Relaxed structures from a DFT study of interstitial H near the interface of Si3N4 on the polar faces of Al0.25Ga0.75N

They can include metastable forms and reference structures, such as a clean host or a free molecule. Learned potentials proposed many of the starting structures, and made any amorphous part.

A periodic cell (Al20Ga55H22N146Si50, net moment 1 μB), relaxed in r2SCAN:
293
Lattice="11.4786 0 0 -0.4415 11.4701 0 -0.3003 -0.2072 23.7841" pbc="T T T"
H 7.263 10.308 0.009
N 10.197 1.191 0.459
N 0.042 6.63 0.525
N 9.17 4.405 0.669
N 6.982 1.975 0.761
N 3.826 2.71 0.827
N 0.746 3.516 0.828
N 6.087 5.022 0.763
N 2.121 8.893 0.83
N 10.559 9.676 0.81
N 4.299 11.073 0.767
N 1.633 0.41 0.926
N 3.099 5.8 0.928
N 8.299 7.367 0.909
N 5.239 8.036 0.9
N 7.463 10.417 0.993
Ga 8.731 2.491 1.243
Al 0.401 1.671 1.345
Ga 10.137 7.852 1.327
Al 9.245 10.962 1.305
Ga 6.535 0.276 1.419
Ga 3.353 0.888 1.434
Ga 5.685 3.181 1.396
Ga 10.946 4.867 1.397
Ga 7.834 5.569 1.444
Al 4.758 6.264 1.446
Ga 1.79 7.043 1.369
Al 0.835 10.183 1.404
Ga 2.575 4.095 1.452
Ga 6.982 8.627 1.538
Ga 3.897 9.324 1.488
N 8.781 2.51 3.246
N 9.223 10.931 3.22
N 0.354 1.747 3.259
N 5.657 3.315 3.35
N 10.96 4.838 3.307
N 10.098 7.835 3.285
N 0.858 10.069 3.313
N 6.523 0.201 3.362
N 3.486 0.948 3.376
N 2.571 4.051 3.397
N 7.819 5.542 3.364
N 4.819 6.322 3.366
N 1.733 7.105 3.364
N 6.942 8.607 3.444
N 3.893 9.313 3.412
Ga 1.679 0.438 3.913
Ga 10.091 1.236 3.93
Ga 6.993 2.007 3.932
Ga 9.197 4.279 3.949
Al 3.038 5.822 3.921
Ga 10.541 9.643 3.922
Ga 3.898 2.747 3.981
Ga 0.799 3.509 3.959
Al 6.083 5.049 3.969
Ga -0.037 6.601 3.984
Ga 8.328 7.337 3.973
Al 5.212 8.072 4.008
Al 2.133 8.849 3.987
Ga 7.452 10.429 3.963
Ga 4.341 11.137 4.026
N 2.996 5.835 5.846
N 1.691 0.452 5.886
N 10.092 1.219 5.884
N 6.982 1.948 5.902
N 3.893 2.743 5.924
N 0.772 3.535 5.916
N 9.249 4.292 5.902
N 6.102 5.034 5.855
N -0.032 6.549 5.939
N 8.33 7.352 5.912
N 5.187 8.122 5.889
N 2.162 8.843 5.891
N 10.531 9.642 5.877
N 7.417 10.449 5.916
N 4.367 11.12 5.979
Al 6.544 0.205 6.528
Ga 0.378 1.728 6.548
Ga 8.758 2.487 6.508
Ga 5.666 3.249 6.529
Ga 2.566 4.041 6.514
Al 10.98 4.792 6.514
Ga 7.87 5.548 6.491
Ga 4.772 6.312 6.51
Al 1.719 7.086 6.481
Ga 10.109 7.864 6.524
Ga 6.973 8.639 6.499
Al 3.89 9.359 6.515
Ga 0.826 10.137 6.538
Ga 9.206 10.91 6.534
Ga 3.451 0.955 6.553
N 6.533 0.207 8.434
N 10.991 4.778 8.417
N 7.821 5.541 8.435
N 1.727 7.084 8.376
N 3.919 9.321 8.409
N 3.421 0.993 8.519
N 0.412 1.69 8.522
N 8.755 2.49 8.456
N 5.627 3.275 8.493
N 2.611 3.996 8.481
N 4.826 6.307 8.475
N 10.102 7.899 8.478
N 6.941 8.621 8.45
N 0.841 10.182 8.518
N 9.205 10.908 8.489
Ga 9.196 4.296 9.015
Al 6.101 5.021 9.042
Ga -0.037 6.588 9.001
Ga 8.304 7.349 8.993
Al 5.218 8.083 9.02
Al 1.715 0.449 9.147
Ga 10.085 1.222 9.114
Ga 6.978 1.987 9.089
Al 3.896 2.745 9.096
Ga 0.843 3.5 9.118
Ga 3.022 5.802 9.078
Ga 2.151 8.849 9.092
Ga 7.427 10.407 9.09
Ga 4.308 11.129 9.058
Ga 10.549 9.695 9.178
N 9.194 4.301 10.95
N 6.124 4.992 10.944
N -0.013 6.624 10.946
N 8.337 7.365 10.922
N 5.209 8.078 10.914
N 3.902 2.753 11
N 2.966 5.83 11.033
N 4.257 11.044 11.002
N 1.679 0.448 11.068
N 10.071 1.284 11.059
N 7.04 1.973 11.069
N 0.823 3.483 11.13
N 2.18 8.794 11.072
N 7.426 10.408 11.055
N 10.542 9.744 11.235
Ga 10.97 4.84 11.493
Ga 7.858 5.599 11.549
Ga 4.782 6.265 11.545
Ga 10.101 7.886 11.481
Ga 6.978 8.6 11.54
Ga 6.458 0.162 11.601
Al 0.351 1.693 11.642
Al 8.79 2.56 11.576
Ga 5.667 3.214 11.622
Al 3.927 9.267 11.584
Ga 3.463 0.957 11.706
Al 1.679 7.061 11.653
Ga 2.608 4.043 11.771
Ga 0.937 10.121 11.806
Ga 9.105 11.045 11.851
H 0.266 1.518 13.231
H 3.611 1.096 13.279
N 6.061 0.007 13.435
N 8.976 2.934 13.385
N 10.797 5.207 13.443
N 6.966 8.272 13.441
N 8.121 5.775 13.479
N 5.011 6.107 13.451
N 1.414 7.136 13.547
N 10.009 7.819 13.495
N 4.055 8.695 13.554
N 5.574 3.139 13.737
N 2.95 4.281 13.653
N 9.006 0.001 13.773
H 10.212 8.781 13.77
N 1.557 9.799 13.807
H 6.549 3.391 13.943
H -0.011 4.528 13.852
Si 9.156 4.541 13.932
H 4.27 9.637 13.928
Si 8.32 7.382 14.019
Si 5.471 7.618 14.038
Si -0.14 6.759 14.14
Si 4.555 4.651 14.206
H 0.44 2.657 14.267
Si 2.401 8.338 14.315
Si 6.989 11.187 14.443
Si 5.655 1.349 14.468
Si 8.876 1.641 14.509
H 9.826 10.66 14.948
N 0.548 3.388 14.99
Si 2.174 3.899 15.111
Si 0.959 10.61 15.095
N 7.287 1.387 15.15
N 1.546 0.795 15.397
N 10.691 10.66 15.525
N 9.203 4.326 15.601
N 3.365 2.75 15.711
N 8.479 7.89 15.692
N 4.67 0.477 15.779
N 10.114 1.822 15.763
N 5.692 7.657 15.751
N 6.589 10.186 15.768
N 4.706 4.847 15.939
N -0.383 6.788 15.866
Si 10.608 3.451 16.017
N 2.805 8.044 16.005
Si -0.045 0.878 16.175
Si 3.058 1.189 16.151
H 9.057 5.119 16.21
N 1.943 5.256 16.239
Si 7.027 8.612 16.287
Si 4.375 7.932 16.749
N 1.258 10.007 16.729
Si 4.545 3.359 16.837
Si 9.799 7.571 16.755
Si 5.279 10.872 16.766
H 6.436 2.085 16.922
Si 3.44 5.402 17.046
Si 0.501 5.736 17.017
Si -0.361 10.199 17.197
Si 2.505 9.163 17.444
N 4.236 9.585 17.369
N 11.071 4.203 17.459
N 5.704 2.381 17.576
H 6.81 6.039 17.677
N 2.596 1.362 17.786
N 10.274 8.921 17.781
N -0.135 0.316 17.857
N 9.391 6.426 17.935
N 4.051 6.707 17.947
N 6.852 0.127 18.024
N 3.491 4.015 18.048
N 7.084 8.771 17.998
H 2.116 0.601 18.241
H 8.76 2.127 18.444
N 0.595 6.751 18.433
Si 7.917 5.984 18.645
Si 7.365 10.366 18.73
Si 2.674 2.744 18.792
Si 10.055 3.881 18.904
Si 5.913 1.283 19.004
N 9.64 2.2 18.951
N 8.352 4.423 19.19
Si 10.563 6.505 19.227
N 2.094 8.853 19.171
Si 10.356 0.691 19.287
N 8.977 10.675 19.343
Si 10.092 9.295 19.506
Si 6.499 8.127 19.569
Si 4.273 6.276 19.672
N 4.974 -0.061 19.796
N 1.295 3.031 19.81
Si 1.6 7.269 19.79
N 10.928 4.971 19.921
N 3.813 2.303 19.971
N 5.422 4.902 20.006
N 2.56 5.862 20.117
N 7.494 6.861 20.09
N 4.89 7.926 20.115
N 6.398 2.476 20.227
N 9.891 7.766 20.16
N 6.639 9.756 20.165
N 2.139 0.32 20.348
Si 7.11 4.041 20.296
N -0.035 9.892 20.433
Si 1.716 10.065 20.429
Si 1.123 4.652 20.47
Si 3.773 0.742 20.646
Si 4.893 3.372 20.611
Si 4.778 9.741 20.65
Si 1.125 1.599 20.899
H -0.391 10.711 20.947
N 10.987 0.938 20.976
Si 8.689 7.367 21.323
N 0.699 7.367 21.397
H 0.158 8.229 21.364
N 3.133 9.878 21.515
Si 7.256 10.099 21.769
N 8.364 0.284 21.997
N 7.344 4.323 22.027
N 0.769 4.827 22.175
N 9.544 6.026 22.202
N 8.206 8.75 22.157
N 5.523 10.149 22.248
H 7.561 0.833 22.332
N 4.067 0.94 22.321
N 4.503 3.647 22.261
Si 9.808 1.248 22.385
N 1.666 2.297 22.381
N 10.105 3.032 22.364
H 5.465 6.134 22.384
Si -0.164 6.242 22.503
Si 8.954 4.4 22.686
Si 5.76 4.748 22.8
Si 4.044 10.827 22.809
Si 3.419 2.411 22.895
Si 0.364 3.345 22.893
H 1.896 8.666 23.593
H 10.211 9.448 23.57
H 7.938 7.311 23.682
H 4.968 7.884 23.664

A periodic cell (Al20Ga55H22N146Si50, net moment 1 μB), relaxed in r2SCAN:
293
Lattice="11.4786 0 0 -0.4415 11.4701 0 -0.3003 -0.2072 23.7841" pbc="T T T"
H 7.292 10.299 0.002
N 10.188 1.191 0.463
N 0.031 6.622 0.541
N 9.165 4.4 0.676
N 6.982 1.972 0.771
N 3.821 2.707 0.826
N 0.739 3.512 0.835
N 6.08 5.018 0.761
N 2.118 8.889 0.829
N 10.555 9.672 0.809
N 4.295 11.071 0.762
N 1.628 0.407 0.935
N 3.093 5.797 0.937
N 8.295 7.362 0.91
N 5.236 8.034 0.898
N 7.463 10.413 0.991
Ga 8.733 2.488 1.233
Al 0.397 1.668 1.345
Ga 10.131 7.85 1.324
Al 9.243 10.96 1.302
Ga 6.53 0.267 1.405
Ga 3.352 0.885 1.427
Ga 5.679 3.179 1.388
Ga 2.571 4.089 1.45
Ga 10.942 4.863 1.396
Ga 7.825 5.563 1.438
Al 4.756 6.261 1.442
Ga 1.785 7.041 1.367
Al 0.833 10.178 1.402
Ga 6.979 8.624 1.53
Ga 3.895 9.323 1.482
N 8.786 2.505 3.242
N 9.224 10.929 3.22
N 0.355 1.745 3.262
N 5.657 3.311 3.346
N 10.96 4.837 3.306
N 10.098 7.834 3.282
N 0.858 10.067 3.313
N 6.523 0.196 3.355
N 3.488 0.945 3.373
N 2.573 4.047 3.396
N 7.82 5.538 3.36
N 4.82 6.32 3.363
N 1.733 7.104 3.363
N 6.943 8.604 3.439
N 3.893 9.312 3.408
Ga 1.682 0.436 3.91
Ga 10.094 1.233 3.932
Ga 6.992 2.002 3.918
Ga 9.197 4.277 3.943
Al 3.039 5.82 3.917
Ga 10.544 9.641 3.919
Ga 3.899 2.744 3.981
Ga 0.802 3.509 3.956
Al 6.082 5.046 3.965
Ga -0.036 6.601 3.981
Ga 8.328 7.334 3.966
Al 5.212 8.07 4.004
Al 2.135 8.848 3.988
Ga 7.452 10.426 3.957
Ga 4.342 11.134 4.023
N 2.999 5.835 5.841
N 1.697 0.451 5.883
N 10.098 1.219 5.885
N 6.986 1.946 5.889
N 3.896 2.74 5.924
N 0.777 3.536 5.91
N 9.252 4.29 5.892
N 6.104 5.031 5.85
N -0.03 6.551 5.931
N 8.335 7.351 5.902
N 5.19 8.121 5.884
N 2.165 8.844 5.891
N 10.537 9.644 5.869
N 7.422 10.447 5.909
N 4.37 11.119 5.976
Al 6.548 0.203 6.523
Ga 0.389 1.73 6.545
Ga 8.757 2.488 6.502
Ga 5.671 3.246 6.53
Ga 2.572 4.043 6.517
Al 10.984 4.794 6.51
Ga 7.871 5.548 6.487
Ga 4.774 6.31 6.51
Al 1.722 7.086 6.484
Ga 10.114 7.866 6.519
Ga 6.977 8.635 6.494
Al 3.895 9.358 6.52
Ga 0.832 10.138 6.541
Ga 9.211 10.906 6.532
Ga 3.457 0.953 6.56
N 6.541 0.203 8.427
N 8.753 2.49 8.443
N 10.998 4.785 8.404
N 7.827 5.544 8.422
N 1.73 7.087 8.373
N 6.949 8.616 8.437
N 3.928 9.322 8.412
N 3.433 0.989 8.527
N 0.431 1.695 8.513
N 5.638 3.267 8.491
N 2.621 3.999 8.478
N 4.832 6.305 8.468
N 10.112 7.904 8.458
N 0.85 10.186 8.515
N 9.216 10.906 8.483
Ga 9.204 4.301 9.006
Al 6.108 5.019 9.045
Ga -0.036 6.598 9.019
Ga 8.322 7.351 8.999
Al 5.228 8.078 9.023
Ga 10.098 1.234 9.083
Ga 6.982 1.976 9.102
Al 3.905 2.747 9.103
Ga 0.849 3.513 9.119
Ga 3.028 5.809 9.087
Ga 2.156 8.85 9.103
Ga 7.431 10.398 9.076
Ga 4.324 11.125 9.072
Al 1.726 0.447 9.162
Ga 10.563 9.684 9.181
N 9.202 4.3 10.922
N 6.125 4.982 10.94
N -0.016 6.643 10.942
N 8.358 7.366 10.905
N 5.22 8.074 10.909
N 10.09 1.307 11.015
N 3.91 2.756 11.005
N 2.974 5.841 11.035
N 7.443 10.393 11.035
N 4.285 11.037 11.022
N 1.704 0.453 11.095
N 7.041 1.942 11.086
N 0.829 3.499 11.116
N 2.179 8.802 11.069
N 10.562 9.752 11.202
Ga 10.968 4.863 11.507
Ga 7.867 5.6 11.546
Ga 6.484 0.115 11.648
Al 0.364 1.714 11.636
Al 8.796 2.569 11.557
Ga 5.679 3.209 11.646
Ga 4.794 6.263 11.567
Ga 10.098 7.899 11.61
Ga 7.001 8.575 11.551
Al 3.93 9.25 11.592
Ga 3.496 0.96 11.702
Al 1.671 7.067 11.669
Ga 9.14 11.048 11.714
Ga 2.611 4.058 11.775
Ga 0.946 10.113 11.859
H 0.239 1.536 13.214
H 3.841 1.096 13.286
N 8.938 2.967 13.353
N 10.794 5.199 13.432
N 8.062 5.731 13.446
N 6.989 8.234 13.423
N 5.009 6.117 13.478
N 1.389 7.154 13.541
N 9.977 7.801 13.511
N 4.039 8.694 13.527
N 5.697 11.314 13.513
N 2.958 4.284 13.647
N 9.068 0.127 13.676
N 5.575 3.105 13.734
N 1.56 9.836 13.808
H -0.021 4.528 13.854
Si 9.151 4.566 13.91
H 4.257 9.63 13.912
H 6.547 3.348 13.96
Si 8.38 7.343 13.995
Si 5.482 7.651 14.021
Si -0.213 6.827 14.114
Si 4.565 4.645 14.211
H 9.398 11.121 14.181
H 0.445 2.669 14.288
Si 2.377 8.348 14.306
Si 5.598 1.247 14.456
Si 8.838 1.757 14.524
Si 7.089 11.161 14.522
N 0.544 3.413 14.992
N 7.269 1.355 15.136
Si 2.161 3.933 15.107
Si 0.862 10.596 15.098
N 1.468 0.803 15.369
N 10.626 10.64 15.501
N 9.2 4.324 15.581
H 8.687 10.027 15.57
N 10.079 1.852 15.748
N 3.325 2.776 15.714
N 8.439 7.542 15.741
N 5.673 7.904 15.721
N 7.667 10.066 15.676
N 4.541 0.492 15.764
N 4.731 4.84 15.943
N -0.354 6.754 15.869
Si 10.611 3.467 16.02
N 2.81 8.067 15.996
Si -0.149 0.798 16.126
Si 2.941 1.225 16.131
H 8.99 5.112 16.177
N 1.966 5.274 16.244
Si 7.163 8.542 16.288
Si 9.81 7.477 16.746
N 1.216 9.991 16.734
Si 4.522 3.348 16.833
Si 4.364 8.009 16.771
Si 5.074 10.901 16.817
H 6.402 2.055 16.913
Si 3.464 5.415 17.042
Si 0.514 5.731 17.016
Si -0.431 10.171 17.125
N 11.08 4.19 17.471
Si 2.424 9.136 17.461
N 4.126 9.605 17.486
N 5.674 2.355 17.567
H 6.818 6.021 17.685
N -0.196 0.288 17.838
N 2.532 1.381 17.781
N 10.234 8.88 17.756
N 4.079 6.723 17.936
N 6.802 0.101 17.992
N 9.412 6.377 17.974
N 7.049 8.746 17.989
N 3.491 4.025 18.056
H 1.977 0.645 18.194
H 8.745 2.136 18.46
N 0.599 6.729 18.452
Si 7.922 5.966 18.655
Si 7.336 10.346 18.684
Si 2.65 2.755 18.788
Si 10.056 3.874 18.908
Si 5.903 1.271 19
N 9.627 2.193 18.966
N 8.344 4.405 19.21
Si 10.566 6.49 19.248
N 2.052 8.831 19.198
Si 10.328 0.666 19.264
N 8.942 10.654 19.335
Si 10.075 9.278 19.472
Si 6.48 8.116 19.564
Si 4.267 6.278 19.67
N 4.961 -0.055 19.806
N 1.28 3.029 19.824
Si 1.588 7.256 19.811
N 10.921 4.957 19.947
N 3.785 2.306 19.972
N 5.416 4.9 20.017
N 2.56 5.858 20.134
N 7.486 6.858 20.092
N 4.876 7.917 20.131
N 6.612 9.754 20.144
N 6.377 2.468 20.225
N 9.89 7.76 20.171
Si 7.097 4.029 20.299
N 2.117 0.315 20.353
N -0.065 9.887 20.428
Si 1.683 10.059 20.43
Si 1.115 4.646 20.48
Si 3.749 0.743 20.641
Si 4.875 3.369 20.603
Si 4.761 9.736 20.641
Si 1.103 1.592 20.899
H -0.431 10.697 20.943
N 10.962 0.93 20.983
Si 8.677 7.371 21.317
N 0.685 7.361 21.424
H 0.138 8.221 21.37
N 3.114 9.875 21.517
Si 7.238 10.096 21.744
N 8.348 0.282 21.999
N 7.333 4.309 22.035
N 0.765 4.825 22.193
N 9.53 6.026 22.217
N 8.183 8.749 22.158
N 5.512 10.147 22.242
H 7.544 0.826 22.338
N 4.049 0.937 22.321
N 4.49 3.643 22.262
Si 9.789 1.251 22.362
N 1.646 2.287 22.389
N 10.094 3.031 22.373
H 5.461 6.135 22.391
Si -0.179 6.235 22.508
Si 8.944 4.398 22.686
Si 5.75 4.743 22.792
Si 4.031 10.822 22.795
Si 3.405 2.407 22.89
Si 0.355 3.342 22.896
H 1.893 8.661 23.591
H 10.205 9.443 23.568
H 7.937 7.308 23.682
H 4.965 7.884 23.661

A periodic cell (Al20Ga55H22N146Si50, charge -1), relaxed in r2SCAN:
293
Lattice="11.4786 0 0 -0.4415 11.4701 0 -0.3003 -0.2072 23.7841" pbc="T T T"
H 7.243 10.336 0.016
N 10.218 1.225 0.471
N 0.063 6.637 0.54
N 9.192 4.436 0.668
N 7.012 1.995 0.778
N 3.853 2.733 0.827
N 0.768 3.532 0.835
N 6.109 5.045 0.765
N 2.144 8.912 0.832
N 10.58 9.693 0.812
N 4.34 11.106 0.789
N 1.653 0.427 0.933
N 3.117 5.817 0.937
N 8.318 7.386 0.902
N 5.257 8.057 0.9
N 7.482 10.437 0.995
Ga 8.765 2.518 1.228
Al 0.42 1.69 1.347
Ga 10.156 7.868 1.316
Al 9.265 10.981 1.291
Ga 6.564 0.297 1.438
Ga 3.376 0.911 1.426
Ga 5.707 3.204 1.387
Ga 2.594 4.109 1.448
Ga 10.969 4.884 1.392
Ga 7.852 5.588 1.44
Al 4.777 6.282 1.442
Ga 1.807 7.061 1.366
Al 0.853 10.198 1.4
Ga 7.003 8.647 1.529
Ga 3.917 9.349 1.484
N 8.798 2.522 3.241
N 9.233 10.942 3.215
N 0.365 1.758 3.261
N 5.668 3.326 3.346
N 10.971 4.849 3.304
N 10.107 7.846 3.278
N 0.867 10.081 3.311
N 6.536 0.214 3.375
N 3.496 0.96 3.373
N 2.582 4.062 3.394
N 7.831 5.553 3.361
N 4.829 6.335 3.363
N 1.741 7.117 3.362
N 6.953 8.618 3.438
N 3.901 9.327 3.409
Ga 1.689 0.448 3.912
Ga 10.102 1.244 3.93
Ga 7.005 2.022 3.928
Ga 9.208 4.29 3.944
Al 3.045 5.834 3.917
Ga 10.551 9.654 3.917
Ga 3.907 2.758 3.979
Ga 0.81 3.521 3.957
Al 6.091 5.061 3.965
Ga -0.029 6.614 3.982
Ga 8.337 7.348 3.969
Al 5.22 8.084 4.004
Al 2.14 8.86 3.988
Ga 7.464 10.438 3.963
Ga 4.348 11.149 4.027
N 6.099 5.038 5.848
N 2.991 5.842 5.84
N 1.687 0.455 5.881
N 10.092 1.22 5.88
N 6.981 1.953 5.892
N 3.889 2.746 5.918
N 0.77 3.54 5.909
N 9.247 4.294 5.891
N -0.037 6.556 5.931
N 8.33 7.356 5.903
N 5.184 8.127 5.881
N 2.156 8.848 5.888
N 10.529 9.648 5.867
N 7.418 10.451 5.912
N 4.362 11.125 5.976
Al 6.54 0.207 6.526
Ga 8.756 2.488 6.507
Ga 5.662 3.252 6.528
Ga 2.564 4.047 6.517
Al 10.977 4.798 6.513
Ga 7.866 5.551 6.489
Ga 4.766 6.316 6.509
Al 1.713 7.092 6.489
Ga 10.107 7.872 6.529
Ga 6.969 8.64 6.5
Al 3.883 9.361 6.519
Ga 0.82 10.14 6.547
Ga 9.206 10.91 6.543
Ga 3.444 0.959 6.559
Ga 0.378 1.732 6.553
N 6.518 0.2 8.424
N 8.74 2.477 8.441
N 10.979 4.78 8.402
N 7.808 5.536 8.42
N 1.708 7.086 8.377
N 6.924 8.613 8.438
N 3.898 9.317 8.404
N 3.402 0.989 8.517
N 0.403 1.688 8.515
N 5.614 3.265 8.481
N 2.599 3.995 8.473
N 4.808 6.302 8.463
N 10.089 7.903 8.466
N 0.822 10.179 8.514
N 9.196 10.899 8.487
Ga 9.186 4.286 9.009
Al 6.083 5.014 9.038
Ga -0.061 6.592 9.027
Ga 8.297 7.347 9.004
Al 5.198 8.077 9.021
Ga 10.075 1.215 9.119
Ga 6.963 1.977 9.093
Al 3.879 2.741 9.102
Ga 0.827 3.504 9.124
Ga 3.001 5.802 9.09
Ga 2.126 8.85 9.118
Ga 7.411 10.397 9.092
Ga 4.29 11.122 9.062
Al 1.696 0.437 9.171
Ga 10.537 9.684 9.215
N 9.172 4.269 10.918
N 6.088 4.972 10.925
N -0.053 6.623 10.945
N 8.309 7.353 10.907
N 5.169 8.065 10.902
N 10.062 1.274 11.045
N 3.874 2.743 10.998
N 2.938 5.823 11.036
N 7.399 10.388 11.037
N 4.226 11.029 10.994
N 1.652 0.426 11.086
N 7.007 1.949 11.062
N 0.802 3.483 11.109
N 2.135 8.793 11.082
N 10.523 9.734 11.223
Ga 10.935 4.837 11.51
Ga 7.838 5.57 11.528
Ga 6.948 8.577 11.537
Ga 6.429 0.136 11.6
Al 8.766 2.534 11.581
Ga 5.641 3.2 11.632
Ga 4.758 6.25 11.553
Ga 10.057 7.886 11.61
Al 3.884 9.248 11.596
Ga 3.432 0.944 11.715
Al 0.334 1.696 11.653
Al 1.636 7.053 11.674
Ga 2.578 4.037 11.788
Ga 9.1 11.021 11.85
Ga 0.897 10.101 11.917
H 0.286 1.57 13.231
H 3.607 1.099 13.287
N 5.941 -0.071 13.436
N 8.913 2.924 13.371
N 10.757 5.159 13.425
N 8.011 5.687 13.421
N 6.915 8.255 13.421
N 4.971 6.091 13.457
N 1.353 7.122 13.537
N 9.912 7.757 13.501
N 3.991 8.665 13.537
N 8.87 0.081 13.608
N 5.546 3.106 13.728
N 2.933 4.242 13.666
H 6.525 3.343 13.938
H -0.059 4.492 13.857
Si 9.108 4.526 13.918
H 4.186 9.607 13.918
N 1.54 9.799 13.869
Si 8.296 7.31 13.954
Si 5.418 7.621 14.02
Si -0.259 6.794 14.092
Si 4.537 4.628 14.209
H 0.437 2.622 14.317
Si 2.323 8.323 14.326
Si 6.94 11.192 14.316
Si 5.575 1.298 14.484
Si 8.838 1.635 14.486
N 0.531 3.372 15.019
N 7.228 1.324 15.126
Si 2.15 3.876 15.134
N 10.613 10.811 15.108
H 9.906 10.108 15.227
Si 0.795 10.524 15.175
N 1.494 0.714 15.489
N 9.178 4.328 15.592
N 3.353 2.701 15.724
N 8.276 7.527 15.662
N 5.578 7.78 15.729
N 4.638 0.436 15.821
N 10.036 1.827 15.763
N -0.414 6.738 15.82
N 6.736 10.201 15.824
N 4.711 4.813 15.941
Si 10.578 3.436 16.029
N 2.742 8.094 16.031
Si -0.209 0.708 16.119
Si 2.971 1.149 16.193
H 9.049 5.154 16.158
N 1.955 5.25 16.254
Si 7.033 8.46 16.314
H 7.438 10.733 16.352
Si 9.733 7.613 16.593
Si 4.54 3.321 16.836
Si 4.288 7.982 16.768
H 6.43 2.039 16.896
N 1.066 9.924 16.861
Si 5.206 10.876 16.864
Si 0.484 5.776 16.976
Si 3.452 5.389 17.052
N 9.82 9.173 17.066
N 4.167 9.606 17.448
N 11.06 4.236 17.453
Si 2.392 9.189 17.515
N 5.719 2.341 17.572
H 6.824 6.104 17.742
N 11.23 0.335 17.837
N 2.589 1.348 17.849
Si -0.43 10.031 17.764
N 9.432 6.525 17.926
N 4.048 6.717 17.945
N 6.916 0.084 18.05
N 7.035 8.757 18.011
N 3.519 4.001 18.057
H 1.925 0.669 18.195
N 0.637 6.876 18.377
H 8.779 2.243 18.477
Si 7.986 6.066 18.648
Si 2.674 2.752 18.81
Si 7.476 10.32 18.78
Si 10.086 3.973 18.904
Si 5.992 1.29 19.016
N 9.639 2.294 19.018
N 8.378 4.497 19.192
Si 10.605 6.663 19.166
Si 10.34 0.762 19.276
N 2.061 8.912 19.326
N 9.01 10.734 19.527
Si 6.517 8.127 19.59
Si 4.275 6.302 19.668
N 5.036 -0.023 19.828
N 1.291 3.054 19.822
Si 1.607 7.292 19.828
N 10.973 5.099 19.888
Si 10.429 9.56 19.881
N 3.802 2.351 20.019
N 5.442 4.946 20.017
N 2.567 5.866 20.098
N 7.584 6.925 20.12
N 4.911 7.932 20.148
N 6.424 2.528 20.212
N 10.018 7.93 20.157
N 6.679 9.748 20.195
Si 7.132 4.104 20.279
N 2.174 0.324 20.389
Si 1.129 4.687 20.456
Si 3.808 0.78 20.646
Si 4.916 3.408 20.607
Si 1.776 10.088 20.649
Si 4.846 9.768 20.692
Si 1.149 1.615 20.907
N 11.007 0.994 20.986
N 0.117 9.87 21.209
Si 8.796 7.467 21.298
N 0.782 7.334 21.463
H 0.348 8.266 21.559
N 3.239 9.902 21.611
Si 7.341 10.146 21.77
H -0.124 10.677 21.771
N 8.388 0.344 22.028
N 7.37 4.364 22.026
N 0.791 4.824 22.174
N 9.588 6.076 22.198
N 8.307 8.819 22.187
N 4.118 0.974 22.331
N 4.539 3.68 22.269
N 5.617 10.2 22.285
H 7.598 0.851 22.445
Si 9.831 1.304 22.351
N 1.694 2.307 22.398
N 10.125 3.076 22.378
H 5.494 6.175 22.401
Si -0.126 6.244 22.497
Si 8.981 4.454 22.673
Si 5.79 4.783 22.794
Si 4.133 10.878 22.833
Si 3.45 2.44 22.887
Si 0.393 3.358 22.893
H 1.916 8.684 23.594
H 10.232 9.451 23.571
H 7.966 7.326 23.673
H 4.982 7.903 23.663
